Relaxed point defects in ZrCaCu2O4 (P2/c)

Each is one defect in a periodic cell, named by the atoms that it adds and removes. Nearby atoms may have rearranged, and its site needn't be the most stable one. Unless it was free, the lattice is the bulk crystal's, which may come from another functional.

Zr in place of one Ca atom (Ca7Cu16O32Zr9, charge +1, atomic moments summing to 0.8 μB), loosely relaxed in r2SCAN:
64
Lattice="4.17 -6.8966 5.5002 4.17 6.8966 5.5002 -3.766 0 11.0459" pbc="T T T"
O -0.107 0.768 3.452
Cu 1.575 0.696 4.188
Cu 1.589 -2.349 4.292
O 3.339 4.501 4.616
O 3.308 0.719 4.785
O 3.334 -2.434 4.857
O -1.005 -0.715 6.223
Cu 0.749 -0.763 6.79
Zr 3.695 -6.005 6.865
Zr 3.968 -2.6 6.924
Zr 3.701 0.887 6.868
Cu 0.672 2.276 6.888
Ca 3.685 4.307 6.876
O 2.527 -4.249 7.288
O 2.477 -0.906 7.448
O 2.414 2.374 7.367
O 4.018 -2.44 9.01
O -1.995 0.739 8.995
O 4.056 0.681 8.958
Cu 5.908 -2.452 9.181
O 4.049 4.516 9.17
Ca 2.695 -4.308 9.644
Zr 2.696 -0.876 9.632
Cu -0.268 0.671 9.594
Cu 5.756 0.69 9.64
Zr 2.744 6.024 9.648
Cu -0.282 -2.341 9.687
Ca 2.772 2.606 9.653
O 1.472 -2.408 10.136
O 1.465 4.504 10.111
O 1.433 0.717 10.27
O 7.462 0.747 10.29
O 3.144 -0.731 11.684
O -2.937 -0.66 11.772
O 3.103 -4.522 11.91
O 3.147 2.362 11.949
Cu 4.922 2.48 12.336
Zr 1.796 -6.027 12.399
Ca 1.885 -2.608 12.424
Cu -1.226 -0.765 12.396
Cu 4.828 -0.604 12.38
Zr 1.791 0.894 12.395
Ca 1.851 4.289 12.41
Cu -1.241 3.06 12.609
O 0.522 2.375 12.836
O 0.538 -4.471 12.855
O 6.537 -0.651 13.031
O 0.474 -0.77 13.066
O 2.15 0.684 14.506
O 2.105 -2.4 14.748
O 2.143 4.506 14.713
Ca 0.836 -4.315 15.138
Zr 0.816 -0.877 15.138
Cu 3.878 0.656 15.119
Zr 0.831 6.016 15.137
Ca 0.859 2.61 15.153
Cu 3.843 -2.352 15.299
O 5.579 0.716 15.794
O 1.205 -0.812 17.287
O 1.183 -4.383 17.444
O 1.213 2.384 17.453
Cu 2.961 2.448 17.9
Cu 2.93 -1.308 18.04
O 4.675 -0.726 18.559

Zr in place of one Cu atom (Ca8Cu15O32Zr9, charge +3), loosely relaxed in r2SCAN:
64
Lattice="4.17 -6.8966 5.5002 4.17 6.8966 5.5002 -3.766 0 11.0459" pbc="T T T"
O -0.077 0.65 3.432
Cu 1.62 -2.565 4.128
Cu 1.614 0.576 4.129
O 3.157 4.684 4.502
O 3.355 -2.453 4.601
O 3.303 0.654 4.83
O -1.047 -0.756 6.242
Zr 3.644 -6.054 6.887
Ca 3.723 -2.648 6.882
Cu 0.663 -0.685 6.907
Zr 3.743 0.839 6.878
Ca 3.678 4.248 6.887
Cu 0.669 2.236 6.996
O 2.431 -4.502 7.395
O 2.439 2.303 7.404
O 2.396 -0.76 7.534
O 4.313 0.537 9.025
O -1.968 0.715 9.003
O 4.052 4.446 9.165
O 4.237 -2.212 9.269
Cu 5.81 1.822 9.533
Zr 5.781 -1.004 9.645
Zr 2.519 -0.895 9.598
Ca 2.929 -4.325 9.68
Cu -0.274 -2.461 9.65
Cu -0.262 0.676 9.654
Ca 2.735 2.592 9.664
Zr 2.764 5.977 9.661
O 1.495 -2.526 10.076
O 1.473 4.482 10.116
O 7.247 0.541 10.236
O 1.442 0.72 10.309
O 3.143 -0.761 11.672
O -2.94 -0.758 11.767
O 3.121 2.369 11.935
O 3.105 -4.544 11.979
Cu -1.216 2.247 12.316
Cu 4.884 2.357 12.318
Zr 1.783 -6.031 12.36
Ca 1.813 -2.639 12.403
Cu 4.811 -0.757 12.373
Cu -1.206 -0.686 12.397
Ca 1.803 4.254 12.404
Zr 1.851 0.868 12.458
O 0.517 2.348 12.833
O 0.502 -4.531 12.876
O 6.5 -0.79 13.021
O 0.501 -0.751 13.064
O 2.18 0.727 14.537
O 2.163 -2.409 14.689
O 2.126 4.367 14.729
Ca 0.921 -4.302 15.143
Zr 0.866 -0.916 15.142
Ca 0.706 2.568 15.127
Cu 3.902 -2.348 15.156
Cu 3.907 0.691 15.153
Zr 1.11 6.005 15.201
O 5.632 0.732 15.778
O 1.298 -0.789 17.284
O 1.186 -4.597 17.402
O 1.198 2.39 17.417
Cu 2.983 -0.752 17.947
Cu 2.898 2.359 18.04
O 4.654 -0.756 18.635

Zr in place of one Cu atom (Ca8Cu15O32Zr9, charge +2, atomic moments summing to 0.7 μB), loosely relaxed in r2SCAN:
64
Lattice="4.17 -6.8966 5.5002 4.17 6.8966 5.5002 -3.766 0 11.0459" pbc="T T T"
O -0.069 0.666 3.429
Cu 1.62 -2.588 4.125
Cu 1.617 0.616 4.13
O 3.203 4.657 4.508
O 3.353 -2.456 4.607
O 3.3 0.67 4.836
O -1.031 -0.752 6.236
Zr 3.618 -6.06 6.874
Ca 3.745 -2.644 6.893
Cu 0.675 -0.682 6.898
Zr 3.773 0.834 6.894
Ca 3.645 4.253 6.872
Cu 0.674 2.252 6.995
O 2.429 -4.491 7.393
O 2.445 2.294 7.401
O 2.401 -0.755 7.535
O 4.286 0.534 9.043
O -1.967 0.724 9.008
O 4.054 4.438 9.155
O 4.192 -2.238 9.257
Cu 5.817 1.788 9.529
Cu -0.274 -2.46 9.649
Zr 5.781 -1.045 9.645
Zr 2.531 -0.899 9.611
Ca 2.933 -4.316 9.681
Cu -0.262 0.682 9.655
Ca 2.737 2.586 9.659
Zr 2.771 5.982 9.653
O 1.488 -2.529 10.084
O 1.48 4.48 10.111
O 7.269 0.533 10.226
O 1.441 0.729 10.306
O 3.085 -0.764 11.704
O -2.946 -0.756 11.764
O 3.119 2.372 11.929
O 3.109 -4.542 11.983
Cu -1.221 2.257 12.312
Cu 4.881 2.348 12.314
Zr 1.775 -6.042 12.357
Ca 1.81 -2.638 12.411
Cu -1.219 -0.683 12.404
Cu 4.79 -0.748 12.395
Ca 1.803 4.256 12.394
Zr 1.862 0.857 12.462
O 0.513 2.348 12.826
O 0.505 -4.529 12.884
O 6.504 -0.769 13.065
O 0.485 -0.744 13.07
O 2.174 0.733 14.543
O 2.158 -2.413 14.691
O 2.135 4.363 14.716
Ca 0.92 -4.307 15.149
Zr 0.864 -0.912 15.148
Ca 0.702 2.577 15.125
Cu 3.904 -2.349 15.153
Cu 3.908 0.686 15.153
Zr 1.099 5.999 15.187
O 5.64 0.736 15.773
O 1.289 -0.774 17.243
O 1.181 -4.603 17.404
O 1.202 2.404 17.421
Cu 2.993 -0.742 17.94
Cu 2.898 2.347 18.058
O 4.709 -0.757 18.6
